Relaxed crystal structures

NbTeIBr2 (P2/c), relaxed in r2SCAN+rVV10:
{"group": "P2/c", "cell": {"a": 7.05, "b": 7.204, "c": 12.726, "beta": 96.45}, "sites": [["Nb", "4g", 0.9358, 0.1437, 0.3522], ["Te", "4g", 0.1785, 0.4271, 0.3013], ["Br", "4g", 0.2387, 0.9478, 0.2996], ["Br", "4g", 0.8655, 0.816, 0.4575], ["I", "4g", 0.6195, 0.2762, 0.4397]]}

NbTe2Br2 (C2/m), relaxed in r2SCAN+rVV10:
{"group": "C2/m", "cell": {"a": 6.835, "b": 12.242, "c": 7.662, "beta": 113.83}, "sites": [["Nb", "4g", 0, 0.1272, 0], ["Te", "4i", 0.3766, 0, 0.1401], ["Te", "4i", 0.1376, 0, 0.3394], ["Br", "8j", 0.286, 0.2865, 0.2175]]}

NbTeSeBr2 (C2/m), relaxed in r2SCAN+rVV10:
{"group": "C2/m", "cell": {"a": 6.722, "b": 11.905, "c": 7.456, "beta": 112.66}, "sites": [["Nb", "4g", 0, 0.1259, 0], ["Se", "4i", 0.3467, 0, 0.1166], ["Te", "4i", 0.1671, 0, 0.3496], ["Br", "8j", 0.2822, 0.2896, 0.2217]]}
